Relaxed structures from a DFT study of these cases:
- bis(cyclopentadienyl)dimethylhafnium adsorbed on a full inhibitor layer of acetic acid (bound by AcOH + OH* → C2H3O2* + H2O; 3.4 per nm²), less one molecule per cell, on amorphous SiO2 with 4.1 OH per nm²
- the reaction O-H* + HfCp2Me2 → O-Hf(C5H5)2Me* + CH4 (HfCp2Me2 = bis(cyclopentadienyl)dimethylhafnium) at a full inhibitor layer of acetic acid (bound by AcOH + OH* → C2H3O2* + H2O; 3.4 per nm²), less one molecule per cell, on amorphous SiO2 with 4.1 OH per nm²
- the reaction [C2H3O2]* + HfCp2Me2 → Me* + [C2H3O2]Hf(C5H5)2Me (HfCp2Me2 = bis(cyclopentadienyl)dimethylhafnium) at a full inhibitor layer of acetic acid (bound by AcOH + OH* → C2H3O2* + H2O; 3.4 per nm²), less one molecule per cell, on amorphous SiO2 with 4.1 OH per nm²
- the reaction O-H* + HfCp2Me2 → O-Hf(C5H5)2Me* + CH4 (HfCp2Me2 = bis(cyclopentadienyl)dimethylhafnium) at a full inhibitor layer of acetic acid (bound by AcOH + OH* → C2H3O2* + H2O; 3.4 per nm²) on amorphous SiO2 with 4.1 OH per nm²
- the reaction [C2H3O2]* + HfCp2Me2 → Me* + [C2H3O2]Hf(C5H5)2Me (HfCp2Me2 = bis(cyclopentadienyl)dimethylhafnium) at a full inhibitor layer of acetic acid (bound by AcOH + OH* → C2H3O2* + H2O; 3.4 per nm²) on amorphous SiO2 with 4.1 OH per nm²
- bis(cyclopentadienyl)dimethylhafnium adsorbed on a full inhibitor layer of acetic acid (bound by AcOH + OH* → C2H3O2* + H2O; 3.4 per nm²) on amorphous SiO2 with 4.1 OH per nm²

They can include metastable forms and reference structures, such as a clean host or a free molecule. Learned potentials proposed many of the starting structures, and made any amorphous part.

A slab (C10H22O65Si29), relaxed in r2SCAN+rVV10 with the first 34 atoms held:
126
Lattice="12.0481 0 0 -0.1842 12.0409 0 0 0 27.5" pbc="T T F"
H 6.495 8.504 6
H 1.397 2.37 6.221
H 5.891 4.253 6.189
H 11.44 11.547 6.235
O 0.269 11.591 6.618
O 0.771 2.226 6.933
O 8.161 3.645 7.092
H 10.633 4.226 7.212
Si 6.606 3.958 7.436
Si 6.571 8.685 7.449
Si 0.771 0.764 7.654
O 7.192 10.182 7.743
H 2.94 4.14 7.884
Si 9.444 3.98 8.027
O 5.941 2.668 8.148
O 7.549 7.546 8.092
O 5.076 8.57 8.086
O 2.237 0.405 8.21
O 6.488 5.182 8.481
O 9.145 0.083 8.704
O 11.695 0.874 8.784
O 9.067 5.368 8.81
O 3.884 10.753 8.875
O 9.703 2.679 8.951
Si 7.654 6.183 8.968
Si 7.948 10.878 9
Si 3.326 0.06 9.347
Si 10.2 1.178 9.301
Si 4.285 9.267 9.312
O 8.806 9.659 9.647
O 2.968 8.441 9.835
O 6.863 11.426 10.101
O 5.329 9.28 10.562
O 2.308 11.819 10.685
Si 3.001 4.299 9.33
O 2.992 5.893 9.474
O 4.472 1.165 9.661
Si 5.352 2.522 9.657
O 4.372 3.75 9.985
O 1.795 3.579 10.141
O 7.304 6.466 10.511
Si 2.843 7.025 10.586
O 6.537 2.65 10.77
O 10.333 1.102 10.909
Si 9.206 9.484 11.212
O 1.409 6.786 11.312
O 10.694 10.004 11.478
O 11.742 3.274 11.571
O 4.136 7.035 11.582
Si 1.315 3.31 11.669
O 9.017 7.973 11.727
Si 7.109 11.488 11.711
O 9.045 3.179 11.773
Si 10.458 2.37 11.923
Si 7.684 7.078 11.946
Si 4.984 8.393 11.924
Si 7.594 2.471 11.976
Si 2.006 0.289 12.136
O 7.9 0.888 12.073
O 8.2 10.383 12.091
O 1.975 1.921 12.216
O 0.313 11.821 12.306
O 6.423 7.944 12.519
O 1.735 4.57 12.625
Si 1.207 6.105 12.785
Si 11.425 10.618 12.779
O 5.885 11.261 12.752
O 4.017 9.237 12.905
O 8.057 5.905 12.977
O 2.767 11.59 13.222
O 10.728 1.836 13.425
O 11.74 6.081 13.404
O 0.229 9.378 13.363
O 7.057 2.866 13.462
O 1.946 7.224 13.717
O 10.341 11.254 13.837
Si 3.358 10.277 13.962
Si 10.225 0.698 14.436
Si 1.146 8.492 14.361
Si 5.889 11.38 14.388
Si 8.525 5.747 14.507
O 9.102 4.264 14.713
O 6.126 0.878 14.817
O 8.693 1.055 14.794
Si 7.334 1.943 14.773
Si 11.273 6.528 14.906
O 9.688 6.831 14.887
O 2.279 9.501 14.903
O 7.167 10.488 14.945
O 4.532 10.749 14.96
O 0.985 0.289 15.226
O 7.144 6.138 15.339
O 0.078 7.828 15.405
H 9.369 3.963 15.607
O 1.579 4.958 15.561
H 9.522 9.776 15.743
O 10.952 0.743 15.926
O 11.464 5.318 16.023
C 0.189 0.371 16.128
O 7.186 2.791 16.172
C 0.599 4.685 16.209
C 7.603 10.557 16.231
H 8.397 8.591 16.345
C 8.736 9.619 16.483
H 4.86 5.72 16.567
C 6.958 6.018 16.669
H 5.337 7.396 16.715
O 7.108 11.299 17.042
O 9.231 2.984 17.08
C 5.566 6.388 17.065
C 8.044 2.81 17.224
H 11.673 3.049 17.152
H 1.423 3.051 17.284
C 0.52 3.656 17.285
O 7.836 5.651 17.413
H 9.112 9.753 17.493
C 0.472 0.054 17.56
H 1.545 0.019 17.727
H -0.138 11.113 17.778
H 5.452 6.326 18.143
H 12.035 0.771 18.22
H 0.413 4.162 18.248
C 7.355 2.59 18.522
H 7.025 1.548 18.55
H 6.469 3.22 18.579
H 8.03 2.797 19.346

A slab (C22H38HfO65Si29), relaxed in r2SCAN+rVV10 with the first 34 atoms held:
155
Lattice="12.0481 0 0 -0.1842 12.0409 0 0 0 30" pbc="T T F"
H 6.495 8.504 6
H 1.397 2.37 6.221
H 5.891 4.253 6.189
H 11.44 11.547 6.236
O 0.269 11.591 6.618
O 0.771 2.226 6.933
O 8.161 3.645 7.092
H 10.633 4.226 7.212
Si 6.606 3.958 7.436
Si 6.571 8.685 7.449
Si 0.771 0.764 7.654
O 7.192 10.182 7.744
H 2.94 4.14 7.884
Si 9.444 3.98 8.027
O 5.941 2.668 8.148
O 7.549 7.546 8.092
O 5.076 8.57 8.086
O 2.237 0.405 8.21
O 6.488 5.182 8.481
O 9.145 0.083 8.704
O 11.695 0.874 8.784
O 9.067 5.368 8.81
O 3.884 10.753 8.875
O 9.703 2.679 8.951
Si 7.654 6.183 8.968
Si 7.948 10.878 9.001
Si 3.326 0.06 9.346
Si 10.2 1.178 9.301
Si 4.285 9.267 9.312
O 8.806 9.659 9.647
O 2.968 8.441 9.835
O 6.863 11.426 10.101
O 5.329 9.28 10.562
O 2.308 11.819 10.685
Si 3.003 4.297 9.329
O 3.013 5.894 9.453
O 4.473 1.162 9.659
Si 5.353 2.519 9.659
O 4.369 3.744 9.989
O 1.791 3.603 10.154
O 7.302 6.457 10.516
Si 2.857 7.019 10.569
O 6.527 2.643 10.783
O 10.316 1.098 10.909
Si 9.207 9.475 11.213
O 1.417 6.786 11.277
O 10.693 9.995 11.489
O 11.729 3.261 11.564
O 4.144 7.022 11.572
Si 1.3 3.308 11.674
O 9.005 7.965 11.728
Si 7.105 11.469 11.71
O 9.023 3.171 11.785
Si 10.44 2.366 11.922
Si 4.972 8.395 11.915
Si 7.575 2.457 11.999
Si 7.668 7.077 11.954
Si 1.999 0.287 12.137
O 7.872 0.872 12.097
O 8.213 10.384 12.092
O 1.973 1.923 12.215
O 0.305 11.823 12.299
O 6.408 7.955 12.519
O 1.698 4.571 12.647
Si 1.163 6.117 12.737
O 5.872 11.183 12.724
Si 11.43 10.613 12.787
O 3.967 9.215 12.877
O 7.988 5.92 13.023
O 2.748 11.579 13.233
O 11.693 6.133 13.306
O 0.255 9.378 13.347
O 10.7 1.846 13.427
O 7.043 2.84 13.489
O 1.922 7.169 13.733
O 10.37 11.261 13.865
Si 3.33 10.25 13.954
H 4.736 6.562 14.392
Si 1.123 8.46 14.367
Si 5.886 11.3 14.36
Si 10.23 0.707 14.453
Si 8.443 5.871 14.575
O 6.115 0.803 14.751
O 8.695 1.043 14.828
Si 7.306 1.885 14.785
O 8.841 4.356 14.912
Si 11.275 6.46 14.88
O 9.7 6.855 14.855
O 2.265 9.469 14.903
O 7.167 10.418 14.918
O 4.527 10.682 14.943
O 1.018 0.674 15.145
H 4.007 3.748 15.261
C 4.878 6.837 15.443
O 0.046 7.805 15.382
H 11.434 4.093 15.453
O 7.236 6.545 15.461
H 5.073 7.911 15.462
H 2.691 2.665 15.696
H 9.507 9.72 15.725
O 10.973 0.818 15.932
H 8.978 4.072 15.852
C 11.698 5.03 15.949
C 3.634 3.094 16.049
C 6.059 6.088 15.966
H 3.981 6.581 16.001
C 0.262 0.683 16.086
H 4.337 2.286 16.237
O 7.046 2.634 16.207
H 0.722 5.035 16.165
C 7.588 10.508 16.213
H 8.4 8.57 16.425
C 8.74 9.605 16.491
O 6.025 5.189 16.766
H 11.165 5.071 16.901
O 7.052 11.241 17.006
O 2.777 5.007 17.23
C 7.745 2.852 17.331
O 8.845 3.367 17.316
C 3.374 3.883 17.287
C 0.665 0.518 17.514
H 9.137 9.805 17.481
H 1.712 0.789 17.638
H 0.365 11.502 17.772
H 0.902 6.853 17.862
H 2.407 7.732 18.074
H 0.021 1.091 18.178
H 0.344 3.459 18.252
O 3.676 3.449 18.436
H 7.028 1.3 18.531
C 7.03 2.394 18.549
H 5.987 2.713 18.512
C 1.663 7.121 18.599
H 4.863 7.355 18.562
H 5.775 4.921 19.123
C 0.61 3.801 19.24
H 1.182 7.765 19.346
H 7.53 2.755 19.443
H 11.561 5.728 19.397
Hf 2.654 5.257 19.451
C 4.661 6.796 19.463
C 0.175 5.002 19.837
C 5.145 5.511 19.764
H 1.989 2.214 19.984
C 1.464 3.14 20.159
C 3.826 7.214 20.531
H 3.302 8.154 20.591
C 4.59 5.109 21.003
C 0.791 5.108 21.105
C 1.575 3.943 21.308
H 4.767 4.168 21.5
C 3.797 6.181 21.488
H 0.665 5.923 21.801
H 2.166 3.717 22.181
H 3.254 6.198 22.42

A slab (C9H22O63Si29), relaxed in r2SCAN+rVV10 with the first 34 atoms held:
123
Lattice="12.0481 0 0 -0.1842 12.0409 0 0 0 30" pbc="T T F"
H 6.495 8.504 6
H 1.397 2.37 6.221
H 5.891 4.253 6.189
H 11.44 11.547 6.235
O 0.269 11.591 6.618
O 0.771 2.226 6.933
O 8.161 3.645 7.092
H 10.633 4.226 7.212
Si 6.606 3.958 7.436
Si 6.571 8.685 7.449
Si 0.771 0.764 7.654
O 7.192 10.182 7.744
H 2.94 4.14 7.884
Si 9.444 3.98 8.027
O 5.941 2.668 8.148
O 7.549 7.546 8.092
O 5.076 8.57 8.086
O 2.237 0.405 8.21
O 6.488 5.182 8.481
O 9.145 0.083 8.704
O 11.695 0.874 8.784
O 9.067 5.368 8.81
O 3.884 10.753 8.875
O 9.703 2.679 8.951
Si 7.654 6.183 8.968
Si 7.948 10.878 9.001
Si 3.326 0.06 9.346
Si 10.2 1.178 9.301
Si 4.285 9.267 9.312
O 8.806 9.659 9.647
O 2.968 8.441 9.835
O 6.863 11.426 10.101
O 5.329 9.28 10.562
O 2.308 11.819 10.685
Si 3.005 4.298 9.329
O 3.01 5.893 9.462
O 4.472 1.163 9.657
Si 5.352 2.518 9.655
O 4.373 3.746 9.988
O 1.796 3.597 10.152
O 7.312 6.45 10.523
Si 2.854 7.022 10.574
O 6.536 2.64 10.765
O 10.328 1.1 10.906
Si 9.197 9.475 11.218
O 1.413 6.794 11.283
O 10.677 10.004 11.499
O 11.734 3.277 11.558
O 4.141 7.029 11.577
Si 1.305 3.31 11.673
O 9.008 7.962 11.736
Si 7.1 11.477 11.712
O 9.035 3.176 11.761
Si 10.451 2.372 11.915
Si 4.976 8.397 11.919
Si 7.593 2.455 11.97
Si 7.674 7.072 11.964
Si 1.993 0.284 12.136
O 7.899 0.874 12.076
O 8.184 10.368 12.094
O 1.966 1.92 12.216
O 0.299 11.82 12.295
O 6.41 7.947 12.522
O 1.711 4.575 12.642
Si 1.17 6.118 12.742
O 5.866 11.248 12.737
Si 11.423 10.616 12.795
O 3.997 9.224 12.899
O 7.986 5.922 13.045
O 2.746 11.576 13.223
O 11.706 6.119 13.329
O 0.248 9.373 13.342
O 10.723 1.834 13.408
O 7.042 2.846 13.45
O 1.925 7.173 13.739
O 10.36 11.258 13.874
H 5.642 4.855 13.994
Si 3.338 10.263 13.963
H 5.063 6.479 14.327
Si 10.235 0.712 14.444
Si 1.124 8.471 14.365
Si 5.878 11.353 14.377
Si 8.546 5.693 14.544
O 9.152 4.202 14.641
O 6.12 0.852 14.8
O 8.695 1.055 14.798
Si 7.323 1.917 14.762
C 5.204 5.489 14.765
Si 11.314 6.442 14.911
O 9.719 6.755 14.913
O 2.27 9.473 14.898
O 7.149 10.45 14.917
O 4.517 10.735 14.951
H 4.242 5.094 15.079
O 0.997 0.457 15.183
O 0.052 7.816 15.389
H 9.301 3.865 15.557
H 11.624 4.09 15.554
O 7.396 5.976 15.674
H 9.416 9.526 15.686
O 10.973 0.904 15.912
C 6.109 5.605 15.949
C 11.851 5.058 16.002
C 0.261 0.771 16.086
O 7.128 2.797 16.128
H 0.883 5.121 16.16
C 7.597 10.507 16.206
H 8.21 8.494 16.419
C 8.655 9.491 16.466
H 11.368 5.105 16.98
O 7.158 11.298 17.001
O 9.087 3.26 17.111
O 5.779 5.45 17.091
C 7.916 2.959 17.215
H 9.092 9.651 17.448
C 0.674 1.051 17.492
H 1.756 1.043 17.571
H 0.262 2.008 17.812
H 0.247 0.287 18.145
H 6.802 1.737 18.512
C 7.184 2.76 18.489
H 6.329 3.437 18.504
H 7.84 2.947 19.334

A molecule (C13H16HfO2), relaxed in r2SCAN+rVV10:
32
C13H16HfO2
C -1.033 -1.714 -3.341
C -0.637 -1.067 -2.054
O -0.389 0.178 -2.009
O -0.529 -1.731 -0.984
H -1.289 -2.759 -3.189
H -0.206 -1.634 -4.048
H -1.875 -1.174 -3.775
Hf 0.062 0.163 0.183
C 1.968 -0.051 1.779
C 1.772 -1.329 1.195
C 2.14 -1.24 -0.167
C 2.519 0.088 -0.436
C 2.417 0.826 0.77
H 1.795 0.209 2.811
H 1.424 -2.218 1.699
H 2.078 -2.042 -0.884
H 2.801 0.487 -1.397
H 2.631 1.875 0.888
C -1.94 -0.888 1.303
C -1.118 -0.41 2.338
C -1.072 1.004 2.244
C -1.898 1.396 1.167
C -2.415 0.229 0.567
H -2.132 -1.923 1.073
H -0.596 -1.016 3.061
H -0.519 1.67 2.89
H -2.071 2.407 0.843
H -3.056 0.191 -0.301
C 0.269 2.336 -0.452
H 0.44 3.047 0.365
H -0.638 2.649 -0.978
H 1.095 2.44 -1.16

A slab (C20H36HfO64Si29), relaxed in r2SCAN+rVV10 with the first 34 atoms held:
150
Lattice="12.0481 0 0 -0.1842 12.0409 0 0 0 30" pbc="T T F"
H 6.495 8.504 6
H 1.397 2.37 6.221
H 5.891 4.253 6.189
H 11.44 11.547 6.236
O 0.269 11.591 6.618
O 0.771 2.226 6.933
O 8.161 3.645 7.092
H 10.633 4.226 7.212
Si 6.606 3.958 7.436
Si 6.571 8.685 7.449
Si 0.771 0.764 7.654
O 7.192 10.182 7.744
H 2.94 4.14 7.884
Si 9.444 3.98 8.027
O 5.941 2.668 8.148
O 7.549 7.546 8.092
O 5.076 8.57 8.086
O 2.237 0.405 8.21
O 6.488 5.182 8.481
O 9.145 0.083 8.704
O 11.695 0.874 8.784
O 9.067 5.368 8.81
O 3.884 10.753 8.875
O 9.703 2.679 8.951
Si 7.654 6.183 8.968
Si 7.948 10.878 9.001
Si 3.326 0.06 9.346
Si 10.2 1.178 9.301
Si 4.285 9.267 9.312
O 8.806 9.659 9.647
O 2.968 8.441 9.835
O 6.863 11.426 10.101
O 5.329 9.28 10.562
O 2.308 11.819 10.685
Si 3 4.301 9.327
O 3.003 5.896 9.464
O 4.47 1.165 9.662
Si 5.351 2.523 9.657
O 4.368 3.749 9.986
O 1.789 3.59 10.138
O 7.326 6.455 10.522
Si 2.843 7.023 10.58
O 6.532 2.655 10.768
O 10.337 1.104 10.906
Si 9.203 9.491 11.217
O 1.405 6.773 11.295
O 10.683 10.032 11.494
O 11.738 3.282 11.571
O 4.13 7.033 11.584
Si 1.309 3.318 11.665
O 9.022 7.978 11.738
Si 7.106 11.493 11.711
O 9.039 3.185 11.758
Si 10.452 2.372 11.923
Si 4.977 8.395 11.917
Si 7.594 2.473 11.971
Si 7.684 7.088 11.957
Si 2.008 0.295 12.132
O 7.901 0.892 12.062
O 8.192 10.385 12.093
O 1.972 1.926 12.207
O 0.324 11.825 12.357
O 6.415 7.951 12.501
O 1.746 4.571 12.627
O 5.875 11.278 12.746
Si 1.214 6.109 12.777
Si 11.412 10.625 12.808
O 3.994 9.254 12.871
O 8.01 5.939 13.035
O 2.751 11.619 13.256
O 10.721 1.827 13.41
O 11.75 6.068 13.398
O 0.21 9.368 13.367
O 7.049 2.866 13.456
O 1.953 7.243 13.69
Si 3.361 10.279 13.948
O 10.38 11.274 13.893
Si 1.139 8.49 14.358
Si 5.904 11.371 14.387
Si 10.245 0.722 14.484
Si 8.565 5.663 14.519
O 9.237 4.194 14.564
H 4.786 5.249 14.696
O 6.118 0.873 14.831
O 8.681 1.051 14.774
Si 7.331 1.93 14.761
Si 11.302 6.487 14.915
O 9.71 6.752 14.937
O 2.269 9.517 14.886
O 7.213 10.517 14.903
O 4.537 10.741 14.942
H 9.621 3.903 15.406
O 6.371 7.727 15.436
O 0.097 7.791 15.402
C 6.222 6.541 15.537
O 1.681 5.117 15.589
O 7.299 5.684 15.563
C 4.924 5.816 15.622
H 4.101 6.512 15.746
O 11.038 0.863 15.888
H 9.563 10.026 15.89
O 11.533 5.246 16
O 7.178 2.8 16.154
C 0.721 4.714 16.2
H 8.552 8.642 16.246
C 7.506 10.46 16.232
H 4.937 5.085 16.432
H 1.978 11.944 16.375
H 10.598 1.467 16.502
C 8.739 9.682 16.517
H 0.582 2.665 16.626
H 4.284 9.217 16.794
O 9.239 2.917 17.043
O 6.802 11.009 17.048
H 0.154 10.014 17.114
C 8.031 3.017 17.159
C 0.733 3.596 17.182
H 2.118 7.653 17.179
H 4.494 11.744 17.311
C 2.488 0.105 17.384
H 9.003 9.762 17.567
H 1.707 3.531 17.66
C 3.924 8.837 17.737
H 11.98 3.689 17.912
C 2.799 8.005 17.938
C 3.623 12.039 17.874
H 6.844 4.384 18.238
C 0.275 9.749 18.17
H -0.025 8.702 18.279
H 0.579 0.629 18.398
C 7.335 3.424 18.412
C 1.648 0.496 18.456
H 6.553 2.701 18.648
H 11.599 10.362 18.722
C 4.518 9.078 19.002
Hf 2.3 10.226 19.019
H 8.045 3.514 19.227
H 5.396 9.684 19.172
C 3.78 0.304 19.256
C 2.692 7.741 19.322
C 2.447 0.63 19.611
H 1.906 7.176 19.8
H 4.63 0.29 19.924
C 3.757 8.398 19.979
H 2.103 0.899 20.596
H 3.931 8.408 21.043
C 1.635 10.21 21.165
H 0.779 10.88 21.306
H 1.324 9.208 21.476
H 2.408 10.536 21.871

A slab (C20H36HfO64Si29), relaxed in r2SCAN+rVV10 with the first 34 atoms held:
150
Lattice="12.0481 0 0 -0.1842 12.0409 0 0 0 30" pbc="T T F"
H 6.495 8.504 6
H 1.397 2.37 6.221
H 5.891 4.253 6.189
H 11.44 11.547 6.236
O 0.269 11.591 6.618
O 0.771 2.226 6.933
O 8.161 3.645 7.092
H 10.633 4.226 7.212
Si 6.606 3.958 7.436
Si 6.571 8.685 7.449
Si 0.771 0.764 7.654
O 7.192 10.182 7.744
H 2.94 4.14 7.884
Si 9.444 3.98 8.027
O 5.941 2.668 8.148
O 7.549 7.546 8.092
O 5.076 8.57 8.086
O 2.237 0.405 8.21
O 6.488 5.182 8.481
O 9.145 0.083 8.704
O 11.695 0.874 8.784
O 9.067 5.368 8.81
O 3.884 10.753 8.875
O 9.703 2.679 8.951
Si 7.654 6.183 8.968
Si 7.948 10.878 9.001
Si 3.326 0.06 9.346
Si 10.2 1.178 9.301
Si 4.285 9.267 9.312
O 8.806 9.659 9.647
O 2.968 8.441 9.835
O 6.863 11.426 10.101
O 5.329 9.28 10.562
O 2.308 11.819 10.685
Si 2.995 4.301 9.328
O 2.985 5.895 9.475
O 4.469 1.167 9.662
Si 5.349 2.525 9.657
O 4.367 3.752 9.984
O 1.787 3.583 10.137
O 7.326 6.456 10.522
Si 2.838 7.026 10.589
O 6.527 2.656 10.775
O 10.335 1.1 10.905
Si 9.208 9.489 11.215
O 1.406 6.788 11.32
O 10.691 10.026 11.487
O 11.735 3.28 11.571
O 4.132 7.033 11.584
Si 1.306 3.317 11.665
O 9.023 7.978 11.738
Si 7.111 11.489 11.71
O 9.039 3.183 11.752
Si 10.451 2.369 11.921
Si 4.976 8.396 11.917
Si 7.595 2.472 11.972
Si 7.683 7.091 11.958
Si 2.01 0.298 12.132
O 7.898 0.891 12.067
O 8.203 10.388 12.092
O 1.972 1.928 12.21
O 0.327 11.826 12.354
O 6.416 7.958 12.5
O 1.741 4.572 12.624
O 5.884 11.264 12.747
Si 1.214 6.107 12.795
Si 11.423 10.617 12.799
O 3.987 9.254 12.866
O 8.004 5.942 13.037
O 0.235 9.361 13.342
O 2.757 11.626 13.254
O 10.717 1.814 13.402
O 11.751 6.074 13.422
O 7.069 2.86 13.467
O 1.961 7.228 13.721
Si 3.362 10.284 13.944
O 10.391 11.255 13.891
Si 1.149 8.494 14.356
Si 5.916 11.358 14.386
Si 10.265 0.707 14.482
O 9.283 4.217 14.546
Si 8.576 5.668 14.515
O 6.135 0.86 14.83
O 8.702 1.035 14.791
Si 7.35 1.912 14.761
H 4.679 5.285 14.939
Si 11.292 6.517 14.928
O 9.699 6.782 14.931
O 2.273 9.525 14.887
O 7.221 10.505 14.913
O 4.545 10.733 14.937
H 9.586 3.876 15.405
O 6.4 7.688 15.429
O 0.092 7.826 15.404
O 1.629 5.007 15.56
O 7.32 5.644 15.576
C 6.255 6.51 15.61
O 11.089 0.839 15.867
C 4.965 5.807 15.857
H 9.563 10.065 15.962
O 11.522 5.335 16.074
H 4.186 6.518 16.117
O 7.201 2.779 16.159
C 7.488 10.45 16.248
C 0.691 4.769 16.282
H 8.575 8.651 16.252
H 10.702 1.469 16.487
H 5.071 5.044 16.628
C 8.728 9.688 16.554
H 1.765 0.321 16.786
H 4.218 9.252 16.814
O 9.274 2.956 17.005
H 4.214 11.814 17.03
C 8.064 3.007 17.15
H 0.338 10.061 17.08
O 6.762 10.987 17.053
H 1.986 7.8 17.257
H 1.53 3.163 17.396
C 0.72 3.883 17.48
H 11.809 3.391 17.626
H 8.957 9.75 17.613
C 2.356 0.382 17.689
C 3.731 0.085 17.817
C 3.87 8.881 17.765
C 2.711 8.103 17.997
C 0.342 9.99 18.173
H 6.913 4.344 18.293
C 7.384 3.368 18.425
H 0.903 4.511 18.357
H -0.065 9.006 18.43
H 11.687 10.751 18.531
H 6.589 2.653 18.64
C 1.864 0.734 18.969
C 4.515 9.081 19.012
Hf 2.355 10.339 19.101
C 4.086 0.251 19.18
H 0.838 0.972 19.209
H 8.103 3.417 19.237
H 5.43 9.634 19.155
C 2.634 7.836 19.381
H 5.07 0.09 19.596
C 2.933 0.664 19.888
H 1.836 7.309 19.883
C 3.75 8.435 20.008
H 2.871 0.856 20.947
H 3.958 8.427 21.067
C 1.633 10.279 21.226
H 0.857 11.035 21.387
H 1.197 9.301 21.461
H 2.412 10.463 21.974

A slab (C20H36HfO64Si29), relaxed in r2SCAN+rVV10 with the first 34 atoms held:
150
Lattice="12.0481 0 0 -0.1842 12.0409 0 0 0 30" pbc="T T F"
H 6.495 8.504 6
H 1.397 2.37 6.221
H 5.891 4.253 6.189
H 11.44 11.547 6.236
O 0.269 11.591 6.618
O 0.771 2.226 6.933
O 8.161 3.645 7.092
H 10.633 4.226 7.212
Si 6.606 3.958 7.436
Si 6.571 8.685 7.449
Si 0.771 0.764 7.654
O 7.192 10.182 7.744
H 2.94 4.14 7.884
Si 9.444 3.98 8.027
O 5.941 2.668 8.148
O 7.549 7.546 8.092
O 5.076 8.57 8.086
O 2.237 0.405 8.21
O 6.488 5.182 8.481
O 9.145 0.083 8.704
O 11.695 0.874 8.784
O 9.067 5.368 8.81
O 3.884 10.753 8.875
O 9.703 2.679 8.951
Si 7.654 6.183 8.968
Si 7.948 10.878 9.001
Si 3.326 0.06 9.346
Si 10.2 1.178 9.301
Si 4.285 9.267 9.312
O 8.806 9.659 9.647
O 2.968 8.441 9.835
O 6.863 11.426 10.101
O 5.329 9.28 10.562
O 2.308 11.819 10.685
Si 2.994 4.3 9.328
O 2.981 5.895 9.472
O 4.469 1.166 9.663
Si 5.348 2.525 9.657
O 4.366 3.753 9.984
O 1.785 3.58 10.136
O 7.331 6.452 10.525
Si 2.838 7.026 10.586
O 6.526 2.656 10.775
O 10.336 1.1 10.906
Si 9.207 9.486 11.216
O 1.408 6.791 11.319
O 10.691 10.025 11.486
O 11.734 3.28 11.574
O 4.134 7.029 11.579
Si 1.306 3.317 11.665
O 9.023 7.975 11.742
Si 7.111 11.488 11.71
O 9.038 3.181 11.753
Si 10.451 2.368 11.923
Si 4.975 8.393 11.914
Si 7.593 2.471 11.973
Si 7.681 7.089 11.963
Si 2.01 0.298 12.132
O 7.897 0.89 12.066
O 8.203 10.387 12.092
O 1.97 1.928 12.211
O 0.33 11.82 12.36
O 6.416 7.962 12.495
O 1.743 4.572 12.621
O 5.885 11.26 12.747
Si 1.22 6.108 12.793
Si 11.422 10.613 12.8
O 3.98 9.25 12.857
O 7.995 5.944 13.051
O 0.229 9.353 13.344
O 2.763 11.628 13.253
O 10.717 1.815 13.407
O 11.758 6.078 13.421
O 7.067 2.858 13.468
O 1.965 7.229 13.721
Si 3.361 10.28 13.936
O 10.39 11.253 13.892
Si 1.15 8.492 14.356
Si 5.915 11.355 14.386
Si 10.26 0.704 14.48
O 9.29 4.215 14.534
Si 8.586 5.669 14.519
O 6.128 0.857 14.829
O 8.695 1.028 14.783
Si 7.345 1.908 14.76
Si 11.303 6.513 14.93
O 9.71 6.782 14.932
O 2.27 9.53 14.884
O 7.219 10.505 14.92
O 4.546 10.721 14.93
H 9.599 3.873 15.389
O 6.45 7.658 15.373
O 0.101 7.822 15.412
O 1.645 5.02 15.565
O 7.364 5.625 15.628
C 6.34 6.521 15.75
O 11.069 0.833 15.876
H 4.236 6.305 15.898
O 11.529 5.316 16.062
H 8.65 8.691 16.118
H 9.581 10.172 16.084
O 7.2 2.772 16.16
C 0.706 4.766 16.278
C 7.482 10.445 16.254
H 5.146 4.846 16.384
C 5.129 5.933 16.399
H 10.673 1.469 16.485
C 8.724 9.685 16.557
H 3.565 11.831 16.666
H 4.221 9.338 16.793
O 9.277 2.944 16.999
C 8.068 2.998 17.148
O 6.758 10.982 17.06
H 1.195 0.373 17.292
H 2.016 7.857 17.272
H 1.555 3.164 17.391
H 5.078 6.291 17.431
H 0.244 9.887 17.426
C 0.738 3.876 17.473
C 3.378 0.086 17.633
H 11.831 3.373 17.616
H 8.88 9.63 17.631
C 3.914 8.929 17.742
C 2.041 0.408 17.963
C 2.771 8.136 17.991
H 6.83 4.273 18.28
C 7.392 3.349 18.427
H 0.912 4.503 18.353
C 0.361 9.905 18.516
H 6.667 2.574 18.683
C 4.166 0.227 18.805
H 5.228 0.042 18.863
H 0.017 8.931 18.885
H 11.722 10.671 18.893
C 4.613 9.082 18.967
H 5.533 9.632 19.094
H 8.122 3.478 19.22
Hf 2.457 10.328 19.192
C 2.001 0.738 19.337
C 2.756 7.809 19.366
C 3.313 0.634 19.855
H 1.116 0.983 19.905
H 1.983 7.257 19.879
C 3.896 8.387 19.968
H 3.6 0.801 20.882
H 4.153 8.334 21.015
C 2.032 10.286 21.394
H 1.632 9.311 21.694
H 1.292 11.048 21.661
H 2.913 10.47 22.019
